Relaxed point defects in InO3Ge3N3 (P-31m)

Each is one defect in a periodic cell, named by the atoms that it adds and removes. Nearby atoms may have rearranged, and its site needn't be the most stable one. Unless it was free, the lattice is the bulk crystal's, which may come from another functional.

In in place of one O atom (Ge24In9N24O23, charge +4, atomic moments summing to 0.7 μB), loosely relaxed in r2SCAN+rVV10:
80
Lattice="0 0 9.7366 10.7099 0 0 5.3549 9.275 0" pbc="T T T"
In 7.978 1.585 0.007
In 5.397 3.067 0.01
In 10.699 3.229 0.008
In 5.344 6.045 0.008
In 10.752 6.206 0.01
In 13.333 7.688 0.008
In 0.142 -0.001 0.112
O 7.289 -0.001 1.221
O 4.46 1.536 1.224
O 9.857 1.554 1.217
O 1.681 2.865 1.246
O 7.14 3.078 1.229
O 4.497 4.576 1.234
O 9.851 4.697 1.235
O 12.494 6.196 1.23
O 7.035 6.411 1.247
O 4.502 7.72 1.217
O 9.815 7.738 1.223
Ge 7.142 0 3.006
Ge 4.464 1.545 3.016
Ge 1.808 3.077 3.029
Ge 7.152 3.092 3.021
Ge 4.482 4.633 3.025
Ge 9.837 4.641 3.026
Ge 7.163 6.197 3.03
Ge 12.507 6.182 3.022
Ge 9.819 7.729 3.016
Ge 9.835 1.537 3.084
Ge 4.479 7.738 3.085
N 3.556 -0.001 3.523
N 8.946 3.088 3.536
N 11.632 4.623 3.548
N 6.277 4.651 3.547
N 3.591 6.186 3.536
N 8.941 0 3.571
N 0.898 1.545 3.62
N 6.251 1.538 3.552
N 3.58 3.088 3.565
N 8.935 6.185 3.565
N 6.253 7.728 3.622
N 11.606 7.736 3.552
Ge 1.794 0 4.02
N 1.809 -0.001 6.056
N 7.186 -0.001 6.221
N 4.492 1.542 6.17
N 9.838 1.534 6.173
N 1.819 3.098 6.195
N 7.172 3.095 6.16
N 4.487 4.644 6.17
N 9.842 4.63 6.17
N 7.174 6.176 6.195
N 12.527 6.179 6.16
N 4.482 7.739 6.173
N 9.847 7.731 6.17
Ge 6.285 1.551 6.714
Ge 11.604 1.593 6.683
Ge 3.61 3.102 6.721
Ge 8.941 3.101 6.722
Ge 6.274 4.621 6.722
Ge 11.629 4.652 6.722
Ge 3.586 6.171 6.723
Ge 8.964 6.171 6.722
Ge 6.248 7.68 6.683
Ge 11.64 7.722 6.714
Ge 9.013 9.274 6.731
Ge 14.311 9.274 6.734
O 3.372 0 8.486
O 0.923 1.561 8.514
O 6.272 1.566 8.503
O 9.009 2.969 8.509
O 3.643 3.077 8.508
O 6.251 4.612 8.512
O 11.605 4.661 8.511
O 8.998 6.195 8.509
O 3.653 6.303 8.509
O 6.278 7.713 8.514
O 11.626 7.707 8.503
O 14.381 9.274 8.591
In 2.793 1.621 9.721
In 8.148 7.653 9.721

In in place of one N atom (Ge24In9N23O24, charge +2), loosely relaxed in r2SCAN+rVV10:
80
Lattice="0 0 9.7366 10.7099 0 0 5.3549 9.275 0" pbc="T T T"
In 8.029 1.519 0.008
In 10.662 3.076 0.03
In 2.7 1.715 0.068
In 7.986 7.763 0.09
O 7.07 6.136 1.049
O 9.87 7.733 1.032
O 4.527 1.681 1.127
O 9.781 1.565 1.239
O 7.156 3.062 1.192
O 4.522 4.58 1.211
O 9.872 4.656 1.247
O 12.462 6.232 1.221
O 15.063 7.666 1.202
O 7.178 0.004 1.258
O 1.976 0.088 1.308
O 12.405 3.083 1.283
Ge 10.012 8.067 2.725
Ge 7.094 6.113 2.789
Ge 4.617 1.404 2.871
Ge 9.81 1.563 3.026
Ge 7.188 3.102 2.98
Ge 4.458 4.54 2.999
Ge 9.842 4.685 3.027
Ge 12.489 6.143 3.007
Ge 15.088 7.651 2.982
Ge 7.061 9.272 3.049
Ge 7.22 0.009 3.058
Ge 1.794 3.052 3.073
N 8.917 6.35 3.372
N 6.155 7.617 3.428
N 3.612 2.932 3.539
N 6.271 4.626 3.535
N 11.555 1.541 3.626
N 6.342 1.565 3.578
N 8.947 3.144 3.576
N 11.613 4.623 3.61
N 3.541 6.083 3.557
N 11.649 7.73 3.558
N 14.34 9.253 3.597
In 8.154 7.885 4.783
N 7.129 0.004 6.122
N 1.786 3.094 6.138
N 7.151 3.128 6.127
N 4.445 4.655 6.08
N 12.475 6.181 6.122
N 4.452 1.505 6.171
N 9.828 1.547 6.187
N 9.784 4.67 6.189
N 7.181 6.304 6.249
N 4.481 7.745 6.192
N 9.727 7.759 6.331
N 7.186 9.242 6.39
Ge 6.233 4.666 6.618
Ge 8.91 0.011 6.714
Ge 6.266 1.568 6.669
Ge 3.575 3.109 6.67
Ge 8.919 3.092 6.733
Ge 11.603 4.637 6.698
Ge 14.259 6.183 6.68
Ge 11.617 7.734 6.683
Ge 11.599 1.579 6.763
Ge 8.929 6.112 6.967
Ge 6.159 7.761 6.97
Ge 3.634 0.099 7.055
O 6.167 4.735 8.4
O 0.961 1.624 8.542
O 6.309 1.597 8.452
O 8.931 3.043 8.514
O 3.653 3.067 8.451
O 11.517 4.594 8.481
O 14.236 6.241 8.463
O 11.586 7.66 8.458
O 14.201 9.269 8.496
O 8.901 6.198 8.69
O 6.193 7.761 8.705
O 3.568 0.063 8.769
In 5.455 3.144 9.641
In 10.758 6.122 9.729
In 5.218 6.154 9.725
In 13.32 7.754 9.716

In in place of one N atom (Ge24In9N23O24, charge +4), loosely relaxed in r2SCAN+rVV10:
80
Lattice="0 0 9.7366 10.7099 0 0 5.3549 9.275 0" pbc="T T T"
In 8.073 1.529 0.016
In 2.733 1.578 0.006
In 10.75 3.095 0.006
In 5.393 6.17 0
In 8.088 7.694 0.002
In 13.422 7.739 0.013
O 9.931 1.425 1.136
O 4.57 7.833 1.13
O 4.484 1.542 1.219
O 1.788 3.035 1.187
O 7.17 3.029 1.214
O 4.525 4.64 1.194
O 9.879 4.628 1.195
O 7.14 6.238 1.182
O 12.52 6.242 1.214
O 9.838 7.727 1.216
O 12.655 9.272 1.25
O 7.216 9.272 1.264
Ge 5.476 9.263 1.641
Ge 7.201 0 3.017
Ge 4.518 1.579 2.981
Ge 7.164 3.087 2.995
Ge 12.47 3.083 2.961
Ge 4.484 4.64 2.976
Ge 9.839 4.633 2.977
Ge 7.115 6.192 2.955
Ge 12.517 6.188 2.995
Ge 9.873 7.697 2.978
N 11.551 1.505 3.445
N 6.189 7.775 3.431
N 3.558 3.087 3.538
N 6.267 4.634 3.532
N 11.621 4.642 3.534
N 8.912 6.188 3.535
N 6.28 1.53 3.574
N 8.924 3.128 3.585
N 3.566 6.145 3.586
N 11.634 7.746 3.574
N 14.353 9.273 3.63
In 2.297 0.001 3.889
Ge 9.828 1.613 4.066
Ge 4.47 7.66 4.067
N 4.499 1.513 6.144
N 9.864 1.552 6.062
N 1.824 3.09 6.14
N 4.491 4.628 6.148
N 9.846 4.642 6.149
N 7.178 6.182 6.137
N 4.509 7.719 6.061
N 9.852 7.759 6.144
N 7.229 9.273 6.143
N 12.519 9.272 6.143
N 7.174 3.099 6.154
N 12.528 6.172 6.154
Ge 6.287 1.551 6.72
Ge 3.615 3.078 6.699
Ge 6.278 4.637 6.711
Ge 11.632 4.632 6.714
Ge 8.97 6.192 6.697
Ge 11.64 7.719 6.719
Ge 14.261 9.273 6.745
Ge 0.98 1.574 6.766
Ge 8.922 3.162 6.754
Ge 3.566 6.107 6.751
Ge 6.335 7.697 6.765
Ge 9.043 9.273 6.846
O 0.939 1.525 8.512
O 6.334 1.585 8.502
O 9.041 2.947 8.491
O 3.659 3.017 8.482
O 11.587 4.611 8.494
O 6.234 4.657 8.492
O 3.681 6.318 8.489
O 9.01 6.253 8.48
O 6.291 7.745 8.511
O 11.685 7.683 8.501
O 14.336 9.271 8.482
O 3.542 -0.001 8.587
In 5.417 3.097 9.711
In 10.768 6.17 9.71

In in place of one N atom (Ge24In9N23O24, charge +3, atomic moments summing to 0.8 μB), loosely relaxed in r2SCAN+rVV10:
80
Lattice="0 0 9.7366 10.7099 0 0 5.3549 9.275 0" pbc="T T T"
In 8.073 1.528 0.04
In 2.77 1.582 0.019
In 8.125 7.693 0.016
In 13.425 7.737 0.038
O 9.945 1.406 1.129
O 4.584 7.853 1.123
O 4.497 1.623 1.236
O 1.786 3.025 1.184
O 7.185 3.045 1.219
O 9.878 4.578 1.168
O 4.525 4.692 1.166
O 7.14 6.249 1.179
O 12.536 6.224 1.219
O 9.85 7.652 1.237
O 7.233 9.273 1.245
O 12.643 9.271 1.26
Ge 5.507 9.263 1.682
Ge 7.139 0 3.031
Ge 4.428 1.603 3.032
Ge 7.137 3.076 3.006
Ge 12.464 3.089 2.963
Ge 9.816 4.589 2.953
Ge 4.461 4.684 2.95
Ge 7.109 6.186 2.957
Ge 12.488 6.199 3.007
Ge 9.778 7.672 3.033
N 11.547 1.483 3.434
N 6.182 7.795 3.42
N 3.537 3.188 3.53
N 6.24 4.638 3.517
N 11.594 4.637 3.52
N 8.891 6.085 3.53
N 6.242 1.543 3.574
N 8.905 3.097 3.587
N 14.256 6.175 3.588
N 11.593 7.733 3.574
N 14.313 9.274 3.635
In 7.742 9.273 3.848
Ge 9.817 1.595 4.047
Ge 4.458 7.678 4.049
N 9.87 1.545 6.056
N 1.83 3.089 6.132
N 7.185 6.183 6.129
N 4.515 7.725 6.055
N 7.244 9.273 6.124
N 4.507 1.518 6.158
N 7.178 3.1 6.157
N 4.498 4.634 6.152
N 9.852 4.636 6.155
N 12.531 6.17 6.157
N 9.861 7.753 6.159
N 12.522 9.272 6.158
Ge 0.991 1.565 6.748
Ge 6.291 1.554 6.732
Ge 3.621 3.084 6.699
Ge 8.929 3.153 6.748
Ge 6.284 4.642 6.708
Ge 11.638 4.628 6.713
Ge 3.573 6.115 6.744
Ge 8.975 6.186 6.698
Ge 6.346 7.705 6.747
Ge 11.645 7.716 6.732
Ge 9.047 9.273 6.844
Ge 14.268 9.272 6.753
O 0.974 1.519 8.495
O 6.344 1.601 8.511
O 9.048 2.924 8.482
O 3.666 3.032 8.479
O 11.597 4.6 8.491
O 6.244 4.669 8.487
O 9.018 6.24 8.478
O 3.69 6.342 8.479
O 11.694 7.668 8.512
O 6.327 7.753 8.494
O 14.334 9.27 8.49
O 3.566 0 8.587
In 5.425 3.122 9.728
In 10.764 3.062 9.727
In 10.775 6.147 9.73
In 5.409 6.205 9.719

In in place of one N atom (Ge24In9N23O24, charge +1, atomic moments summing to 0.7 μB), loosely relaxed in r2SCAN+rVV10:
80
Lattice="0 0 9.7366 10.7099 0 0 5.3549 9.275 0" pbc="T T T"
In 8.015 1.529 0.002
In 10.673 3.061 0.016
In 10.764 6.117 0.018
In 2.704 1.693 0.08
In 8.011 7.761 0.128
O 7.074 6.128 1.051
O 9.88 7.698 1.091
O 7.181 0.01 1.241
O 9.774 1.558 1.212
O 4.506 1.715 1.156
O 7.148 3.068 1.188
O 4.513 4.612 1.196
O 9.879 4.621 1.229
O 12.488 6.218 1.215
O 15.081 7.679 1.197
O 1.905 0.08 1.274
O 12.409 3.086 1.272
Ge 7.086 6.099 2.798
Ge 9.989 8.032 2.813
Ge 4.487 1.405 2.928
Ge 7.191 0.019 3.044
Ge 9.798 1.557 3.001
Ge 7.149 3.082 2.983
Ge 4.444 4.579 2.988
Ge 9.817 4.642 3.013
Ge 12.504 6.157 3.008
Ge 15.123 7.685 2.983
Ge 1.796 0.087 3.053
Ge 1.783 3.089 3.07
N 8.879 6.218 3.395
N 6.2 7.651 3.422
N 6.244 4.619 3.528
N 6.288 1.559 3.567
N 11.532 1.581 3.609
N 3.583 3.035 3.559
N 8.919 3.108 3.563
N 11.594 4.645 3.595
N 3.562 6.126 3.557
N 11.685 7.722 3.559
N 14.323 9.264 3.579
In 8.197 7.861 4.742
N 7.132 0.001 6.131
N 7.153 3.126 6.123
N 12.496 3.096 6.135
N 4.452 4.655 6.092
N 12.484 6.178 6.129
N 4.451 1.5 6.166
N 9.833 1.542 6.183
N 9.789 4.668 6.196
N 4.491 7.747 6.193
N 7.189 6.294 6.252
N 9.739 7.748 6.347
N 7.196 9.241 6.371
Ge 6.239 4.663 6.626
Ge 8.916 0.009 6.715
Ge 6.265 1.566 6.66
Ge 11.607 1.574 6.748
Ge 3.576 3.106 6.661
Ge 8.923 3.088 6.72
Ge 11.608 4.636 6.702
Ge 14.268 6.185 6.68
Ge 11.624 7.728 6.694
Ge 3.634 0.089 7.048
Ge 8.934 6.11 6.977
Ge 6.179 7.76 6.956
O 6.299 1.609 8.443
O 3.644 3.052 8.441
O 6.169 4.722 8.406
O 0.973 1.617 8.526
O 8.936 3.036 8.5
O 11.522 4.598 8.483
O 14.254 6.253 8.462
O 11.6 7.649 8.469
O 14.199 9.272 8.494
O 8.911 6.197 8.7
O 6.231 7.755 8.691
O 3.583 0.049 8.765
In 5.431 3.144 9.66
In 5.241 6.17 9.722
In 13.332 7.754 9.729

In in place of one Ge atom (Ge23In9N24O24, charge -1), loosely relaxed in r2SCAN+rVV10:
80
Lattice="0 0 9.7366 10.7099 0 0 5.3549 9.275 0" pbc="T T T"
In 2.681 1.51 -0.001
In 8.027 1.548 0.009
In 13.382 7.725 0.009
In 8.035 7.764 -0.001
O 1.865 0 1.154
O 4.459 1.602 1.208
O 9.778 1.6 1.23
O 1.757 3.027 1.22
O 7.113 3.062 1.185
O 9.881 4.612 1.205
O 4.527 4.66 1.205
O 7.111 6.248 1.22
O 12.467 6.212 1.185
O 9.814 7.671 1.207
O 15.132 7.673 1.229
O 12.554 9.274 1.219
Ge 4.503 1.537 2.996
Ge 9.804 1.582 3.024
Ge 7.14 3.096 2.973
Ge 12.469 3.118 3.01
Ge 4.452 4.625 2.993
Ge 9.807 4.648 2.992
Ge 7.113 6.155 3.01
Ge 12.495 6.177 2.972
Ge 4.449 7.691 3.023
Ge 9.858 7.736 2.995
Ge 12.509 9.273 3.01
In 7.129 9.273 3.229
N 6.289 1.554 3.539
N 3.563 3.082 3.533
N 8.89 3.128 3.547
N 6.238 4.595 3.541
N 11.593 4.677 3.54
N 14.245 6.144 3.547
N 8.918 6.19 3.532
N 11.644 7.716 3.539
N 14.298 9.274 3.553
N 11.487 1.739 3.71
N 6.131 7.533 3.71
N 9.152 9.273 3.676
N 7.131 9.274 6.089
N 9.796 1.536 6.181
N 4.47 1.561 6.17
N 1.8 3.112 6.164
N 7.141 3.094 6.193
N 4.457 4.64 6.186
N 9.812 4.633 6.187
N 7.155 6.16 6.164
N 12.496 6.177 6.193
N 9.825 7.71 6.171
N 15.151 7.736 6.182
N 12.482 9.274 6.189
Ge 6.243 1.546 6.735
Ge 11.599 1.553 6.664
Ge 3.569 3.096 6.741
Ge 8.922 3.091 6.738
Ge 6.25 4.637 6.73
Ge 11.605 4.634 6.73
Ge 8.923 6.175 6.743
Ge 14.277 6.181 6.738
Ge 6.244 7.719 6.664
Ge 11.598 7.725 6.734
Ge 8.932 9.273 6.659
Ge 14.274 9.274 6.746
O 0.942 1.606 8.45
O 6.296 7.667 8.45
O 8.865 9.274 8.438
O 6.275 1.604 8.517
O 3.589 3.036 8.524
O 8.963 3.032 8.52
O 6.182 4.646 8.512
O 11.537 4.625 8.512
O 3.608 6.24 8.52
O 8.943 6.236 8.525
O 11.63 7.667 8.516
O 14.212 9.274 8.528
In 5.344 3.108 9.734
In 10.73 3.057 9.731
In 5.376 6.215 9.731
In 10.698 6.163 9.734
